Relaxed crystal structures

HfZr5N6 (P63/mcm), relaxed in r2SCAN:
{"group": "P6_3/mcm", "cell": {"a": 5.557, "c": 10.782}, "sites": [["Hf", "2b", 0, 0, 0], ["Zr", "4d", "1/3", "2/3", 0], ["Zr", "6g", 0.6654, 0, 0.25], ["N", "12k", 0.3293, 0, 0.1172]]}

HfZr5N6 (P63/mcm), relaxed in PBEsol:
{"group": "P6_3/mcm", "cell": {"a": 5.517, "c": 10.687}, "sites": [["Hf", "2b", 0, 0, 0], ["Zr", "4d", "1/3", "2/3", 0], ["Zr", "6g", 0.6653, 0, 0.25], ["N", "12k", 0.3297, 0, 0.1192]]}

Zr5TiN6 (P63/mcm), relaxed in r2SCAN:
{"group": "P6_3/mcm", "cell": {"a": 5.498, "c": 10.687}, "sites": [["Ti", "2b", 0, 0, 0], ["Zr", "4d", "1/3", "2/3", 0], ["Zr", "6g", 0.6677, 0, 0.25], ["N", "12k", 0.3246, 0, 0.1164]]}
